Relaxed point defects in GeTi2O6 (P42/mnm)

Each is one defect in a periodic cell, named by the atoms that it adds and removes. Nearby atoms may have rearranged, and its site needn't be the most stable one. Unless it was free, the lattice is the bulk crystal's, which may come from another functional.

Ti in place of one O atom (Ge10O59Ti21, charge +5, atomic moments summing to 0.7 μB), loosely relaxed in r2SCAN:
90
Lattice="0 4.534 8.8065 9.068 -4.534 0 4.534 9.068 0" pbc="T T T"
Ge 4.474 0.032 0
Ge 0.054 0.068 0.029
O 5.815 1.41 0.038
O 1.39 1.466 0.044
O 10.406 5.882 0.013
O 3.163 -1.376 0.052
O 12.296 3.165 0.083
O 5.403 -0.872 1.33
Ti 2.339 2.63 1.283
Ti 6.776 -2.291 1.389
O 9.891 -0.847 1.443
O 8.172 0.904 1.388
Ti 11.217 2.138 1.385
Ti 6.833 2.406 1.419
O 9.927 3.623 1.411
O 5.417 3.719 1.419
O 3.591 5.334 1.415
O 8.187 5.338 1.422
O 12.764 5.467 1.441
Ti 6.857 6.585 1.393
O 3.525 0.831 1.536
O 5.571 8.451 1.604
Ti 6.94 9.165 2.861
O 7.386 -1.203 2.984
Ti 5.152 -0.144 3
Ti 8.91 0.113 2.956
O 5.965 1.448 2.993
O 10.394 1.392 2.972
O 3.072 3.11 2.967
O 7.682 3.138 2.982
Ti 9.152 4.451 2.981
Ti 4.524 4.58 2.965
O 10.501 5.879 2.974
O 5.915 5.989 2.984
O 3.076 7.565 2.963
O 7.84 7.585 2.968
Ti 4.124 8.971 2.953
O 3.614 0.751 4.228
O 5.589 8.385 4.177
O 0.778 3.628 4.336
Ge 11.294 2.198 4.412
Ge 2.164 2.445 4.443
Ge 6.798 2.351 4.441
O 9.986 3.591 4.43
O 5.438 3.668 4.383
O 3.578 5.407 4.383
O 8.18 5.4 4.392
O 12.742 5.531 4.374
Ge 6.853 6.683 4.437
Ge 11.327 6.758 4.436
O 8.124 0.961 4.469
O 9.991 8.08 4.587
O 5.839 1.443 5.806
O 10.447 1.353 5.822
O 3.143 3.148 5.806
O 5.847 5.982 5.805
O 3.191 7.664 5.764
O 7.625 7.678 5.809
O 12.229 7.673 5.835
O 5.941 10.493 5.838
Ti 8.997 0.004 5.899
O 7.655 3.168 5.866
Ti 4.552 4.542 5.884
Ti 9.112 4.569 5.9
O 10.505 5.879 5.862
Ti 4.549 9.079 5.918
Ti 8.961 9.11 5.901
Ti 6.771 2.279 7.306
Ti 2.204 6.762 7.267
O 3.697 9.985 7.339
Ti 6.816 11.41 7.337
O 8.178 0.874 7.411
O 9.921 3.639 7.386
O 0.903 3.719 7.431
O 5.373 3.687 7.386
O 3.609 5.399 7.389
O 8.142 5.405 7.364
Ti 6.757 6.76 7.36
Ti 11.375 6.895 7.354
O 5.438 8.241 7.367
O 9.952 8.212 7.355
O 8.167 9.949 7.412
O 10.403 5.873 8.729
O 3.231 7.772 8.671
O 7.686 3.168 8.8
Ge 9.003 4.523 8.782
O 7.708 7.711 8.756
Ge 9.1 9.046 8.789
Ge 4.558 9.124 8.783
O 5.841 10.486 8.801

Ge in place of one O atom (Ge11O59Ti20, charge +2), loosely relaxed in r2SCAN:
90
Lattice="0 4.534 8.8065 9.068 -4.534 0 4.534 9.068 0" pbc="T T T"
O 7.678 -1.37 0
Ge 4.601 0.019 0.011
Ge 8.984 0.004 0.034
O 5.881 1.385 0.016
Ge 9.072 4.519 0.023
Ge 4.617 4.587 0.041
O 10.427 5.864 0.016
O 10.369 1.336 0.059
Ge 13.37 4.445 0.108
O 3.302 3.233 0.192
O 9.894 -0.966 1.384
O 5.391 -0.871 1.436
O 3.591 0.851 1.39
O 9.952 3.651 1.436
O 8.184 5.42 1.421
Ti 6.754 -2.241 1.478
O 8.167 0.861 1.455
Ti 11.318 2.213 1.528
Ti 6.827 2.289 1.484
O 5.499 3.734 1.459
O 12.684 5.421 1.5
O 3.691 5.451 1.455
Ti 6.82 6.834 1.485
O 5.383 8.165 1.503
Ti 2.295 2.319 1.553
Ti 4.493 0.05 2.947
Ti 9.106 4.502 2.938
Ti 4.59 4.593 2.94
O 7.655 -1.403 2.995
Ti 9.048 -0.057 2.965
O 1.407 1.404 3.005
O 5.888 1.412 2.965
O 10.445 1.361 3.011
O 7.692 3.132 2.99
O 3.172 3.153 2.975
O 10.437 5.919 2.994
O 5.933 5.952 3.003
O 3.111 7.664 2.986
O 7.692 7.678 2.981
Ti 4.524 9.058 2.961
O 3.618 0.905 4.426
O 8.133 0.913 4.368
Ge 2.277 2.304 4.416
Ge 6.786 2.258 4.398
O 0.922 3.636 4.393
O 5.471 3.632 4.405
O 9.955 3.609 4.449
O 3.612 5.416 4.413
O 8.129 5.442 4.387
O 12.71 5.485 4.434
Ge 2.246 6.76 4.438
Ge 6.81 6.825 4.419
Ge 11.328 6.773 4.41
O 5.512 8.191 4.411
O 9.983 8.167 4.385
O 3.275 7.712 5.647
Ti 8.921 -0.034 5.832
O 5.913 1.386 5.824
O 3.203 3.126 5.825
O 7.654 3.128 5.839
Ti 4.577 4.529 5.817
Ti 8.927 4.556 5.825
O 5.918 5.944 5.839
O 10.411 5.925 5.817
O 7.7 7.667 5.847
Ti 9.117 9.025 5.835
Ti 4.644 9.133 5.798
O 5.949 10.494 5.849
O 12.193 7.636 5.871
O 10.506 1.472 6.001
O 1.034 3.721 7.197
Ti 2.532 7.619 7.312
Ti 6.924 11.258 7.339
O 8.158 0.842 7.366
Ti 6.765 2.252 7.361
O 5.404 3.661 7.394
O 9.911 3.725 7.417
O 3.636 5.415 7.397
O 8.158 5.4 7.391
Ti 11.186 6.706 7.367
Ti 6.786 6.828 7.361
O 5.414 8.22 7.389
O 9.937 8.168 7.396
O 3.474 9.677 7.382
O 8.231 9.933 7.398
Ge 1.815 5.311 7.817
O 3.113 3.281 8.781
O 12.221 7.597 8.769
O 7.724 7.707 8.805
O 5.862 10.5 8.763

Ge in place of one O atom (Ge11O59Ti20, charge +4), loosely relaxed in r2SCAN:
90
Lattice="0 4.534 8.8065 9.068 -4.534 0 4.534 9.068 0" pbc="T T T"
O 7.684 -1.412 0.042
Ge 0.044 0.05 0.026
O 1.43 1.395 0.049
O 7.705 3.166 0.016
O 12.241 3.184 0.042
O 5.931 5.903 0.046
Ti 2.567 2.39 1.321
Ti 6.595 -2.346 1.383
O 5.393 -0.885 1.423
O 3.68 0.882 1.43
O 8.195 0.873 1.371
Ti 11.297 2.197 1.355
Ti 6.707 2.294 1.432
O 5.374 3.645 1.428
O 9.942 3.617 1.418
O 3.646 5.367 1.419
O 8.234 5.393 1.431
O 5.465 8.216 1.412
O 9.907 -0.954 1.511
O 12.806 5.462 1.513
Ti 6.955 6.783 1.455
Ge 9.32 -2.392 2.74
O 7.76 -1.439 2.959
Ti 4.562 -0.012 2.982
Ti 8.94 0.349 2.963
O 5.944 1.369 2.976
O 10.445 1.402 2.986
O 3.121 3.086 2.99
O 7.716 3.057 2.978
Ti 9.084 4.411 2.967
Ti 4.557 4.638 2.977
O 10.465 5.911 2.971
O 5.898 5.996 2.975
O 3.108 7.568 2.97
O 7.716 7.655 2.987
Ti 4.54 8.616 2.957
O 0.868 3.572 4.291
O 12.788 5.447 4.259
O 3.589 0.894 4.376
Ge 6.75 2.286 4.409
O 5.439 3.64 4.37
O 9.993 3.59 4.42
O 3.615 5.432 4.413
O 8.173 5.396 4.375
Ge 2.256 6.764 4.439
Ge 6.873 6.77 4.415
Ge 11.297 6.752 4.395
O 5.527 8.164 4.444
O 10.016 8.157 4.392
O 8.119 0.914 4.505
Ge 2.43 2.365 4.518
O 10.467 1.321 5.816
O 5.89 1.404 5.831
O 7.66 3.147 5.817
O 5.96 5.926 5.821
O 10.502 5.876 5.827
O 7.742 7.636 5.828
O 12.233 7.614 5.794
O 3.148 7.7 5.807
O 5.937 10.526 5.787
Ti 9.09 -0.122 5.89
O 3.19 3.19 5.913
Ti 4.619 4.559 5.91
Ti 9.061 4.554 5.881
Ti 4.514 9.093 5.881
Ti 9.096 9.08 5.893
Ti 6.883 2.283 7.311
Ti 2.215 6.734 7.291
Ti 6.84 6.831 7.334
Ti 11.35 6.809 7.33
O 5.466 8.243 7.349
O 8.226 0.862 7.393
O 9.909 3.592 7.385
O 0.873 3.656 7.415
O 5.449 3.665 7.391
O 3.675 5.426 7.378
O 8.198 5.373 7.388
O 9.954 8.157 7.373
O 8.177 9.903 7.382
O 3.729 9.998 7.372
Ti 6.805 11.298 7.373
O 3.23 7.768 8.684
O 3.207 3.178 8.787
Ge 9.036 4.448 8.803
Ge 4.548 4.542 8.785
O 10.445 5.81 8.772
O 5.89 5.898 8.795
Ge 9.057 9.016 8.805
Ge 4.603 9.118 8.792
O 10.417 10.365 8.757

Ge in place of one O atom (Ge11O59Ti20, charge +6), loosely relaxed in r2SCAN:
90
Lattice="0 4.534 8.8065 9.068 -4.534 0 4.534 9.068 0" pbc="T T T"
Ge 8.998 -2.265 0.005
O 3.202 -1.331 0.007
O 7.56 -1.238 0
Ge 4.476 0.078 0.004
O 5.876 1.339 0.006
O 7.673 3.155 0
Ge 9.052 4.454 0
O 10.465 5.826 0
O 5.928 5.903 0.011
Ge 4.459 8.629 0.011
O 8.457 -3.53 1.228
O 9.851 -1.151 1.249
O 5.322 -0.857 1.423
O 3.591 0.909 1.427
O 5.367 3.642 1.424
O 9.911 3.591 1.423
O 3.669 5.389 1.426
O 8.251 5.41 1.416
O 5.479 8.196 1.422
Ti 6.486 -2.252 1.537
O 8.209 0.898 1.477
Ti 11.304 2.196 1.503
Ti 6.731 2.299 1.459
Ti 6.935 6.795 1.47
Ti 2.56 2.464 1.657
O 7.635 -1.409 2.937
O 10.462 1.304 2.95
Ti 9.061 4.418 2.921
Ti 4.649 4.661 2.935
O 3.143 7.721 2.897
Ti 4.514 0.033 3.027
Ti 8.929 -0.007 3.006
O 1.471 1.445 2.971
O 5.922 1.382 2.984
O 7.641 3.138 2.985
O 10.462 5.878 3.01
O 5.974 5.954 2.983
O 7.699 7.674 3
Ti 4.667 9.081 2.985
O 3.202 3.24 3.109
Ge 11.325 2.274 4.314
O 3.632 0.917 4.435
O 8.173 0.892 4.427
Ge 6.785 2.266 4.403
O 0.904 3.62 4.417
O 5.447 3.647 4.428
O 9.943 3.566 4.39
O 8.146 5.411 4.413
O 3.651 5.509 4.376
O 12.761 5.503 4.352
Ge 6.81 6.818 4.422
Ge 11.366 6.799 4.416
O 9.974 8.132 4.405
O 5.477 8.201 4.39
Ge 2.28 2.268 4.459
O 3.177 7.783 5.678
O 5.924 1.348 5.812
O 10.537 1.422 5.821
Ti 8.954 4.512 5.785
Ti 4.498 4.562 5.783
O 10.486 5.836 5.806
O 5.905 5.943 5.829
O 7.659 7.675 5.84
Ti 9.24 0.013 5.854
O 7.645 3.091 5.868
O 3.135 3.17 5.851
O 12.222 7.701 5.866
Ti 9.044 8.969 5.879
Ti 4.576 9.234 5.858
O 5.96 10.478 5.863
Ti 2.565 7 7.148
Ti 6.495 2.299 7.279
O 8.211 5.424 7.313
Ti 6.702 6.829 7.341
Ti 11.281 6.76 7.252
O 0.932 3.649 7.394
O 5.323 3.691 7.384
O 3.579 5.45 7.396
O 9.916 8.132 7.381
O 5.351 8.176 7.37
O 3.656 9.926 7.378
O 8.251 9.943 7.396
Ti 6.92 11.305 7.388
O 8.468 0.999 7.588
O 9.855 3.367 7.551
Ge 9.008 4.822 8.797
O 10.463 5.828 8.793
O 12.13 7.622 8.793
O 3.159 7.703 8.805
Ge 4.572 9.12 8.802

Ge in place of one O atom (Ge11O59Ti20, charge +5, atomic moments summing to 0.7 μB), loosely relaxed in r2SCAN:
90
Lattice="0 4.534 8.8065 9.068 -4.534 0 4.534 9.068 0" pbc="T T T"
O 7.676 -1.42 0.049
Ge 0.065 0.056 0.023
O 1.443 1.396 0.031
O 7.703 3.165 0.016
Ge 9.06 4.472 -0.001
O 12.244 3.197 0.052
O 5.936 5.901 0.057
Ti 11.295 2.193 1.345
Ti 2.546 2.395 1.298
Ti 6.551 -2.326 1.381
O 5.37 -0.885 1.419
O 3.67 0.888 1.428
O 8.211 0.876 1.352
Ti 6.695 2.296 1.43
O 5.374 3.645 1.425
O 9.939 3.603 1.419
O 3.648 5.37 1.421
O 8.246 5.392 1.436
O 5.48 8.219 1.403
Ti 6.97 6.781 1.459
O 9.867 -1.017 1.558
O 12.871 5.495 1.561
Ge 9.196 -2.344 2.836
Ti 4.549 8.583 2.944
O 7.67 -1.373 2.958
Ti 4.535 0.015 2.983
Ti 8.937 0.387 2.951
O 5.949 1.359 2.975
O 10.463 1.382 2.984
O 7.723 3.039 2.976
O 3.097 3.058 2.983
Ti 9.083 4.4 2.964
Ti 4.563 4.639 2.971
O 10.48 5.894 2.977
O 5.894 6.002 2.975
O 3.095 7.579 2.968
O 7.717 7.659 2.989
O 0.83 3.45 4.225
O 12.892 5.529 4.181
O 3.591 0.904 4.389
Ge 6.747 2.282 4.41
O 5.434 3.632 4.366
O 9.988 3.569 4.42
O 3.622 5.435 4.404
O 8.179 5.392 4.375
Ge 2.261 6.759 4.436
Ge 6.884 6.767 4.414
Ge 11.233 6.794 4.402
O 5.537 8.164 4.44
O 9.978 8.162 4.399
O 8.132 0.917 4.512
Ge 2.477 2.383 4.549
O 10.482 1.29 5.804
O 5.894 1.398 5.833
O 7.655 3.145 5.818
O 5.968 5.93 5.818
O 10.52 5.857 5.82
O 7.74 7.636 5.833
O 12.22 7.621 5.784
O 3.152 7.727 5.789
O 5.968 10.523 5.791
Ti 9.058 -0.106 5.919
O 3.19 3.223 5.937
Ti 9.067 4.537 5.872
Ti 4.635 4.577 5.904
Ti 4.571 9.082 5.893
Ti 9.098 9.074 5.912
Ti 6.859 2.299 7.308
Ti 2.228 6.734 7.264
Ti 6.865 6.816 7.339
Ti 11.364 6.794 7.332
O 5.468 8.245 7.346
O 8.231 0.859 7.392
O 0.867 3.645 7.413
O 9.908 3.575 7.385
O 5.448 3.67 7.391
O 3.687 5.444 7.373
O 8.204 5.366 7.38
O 9.956 8.143 7.376
O 8.18 9.905 7.391
O 3.745 10.008 7.366
Ti 6.801 11.293 7.389
O 3.229 7.78 8.687
O 3.204 3.183 8.786
Ge 9.027 4.432 8.79
Ge 4.539 4.551 8.782
O 10.455 5.784 8.771
O 5.891 5.894 8.794
Ge 4.603 9.128 8.795
O 10.424 10.351 8.758
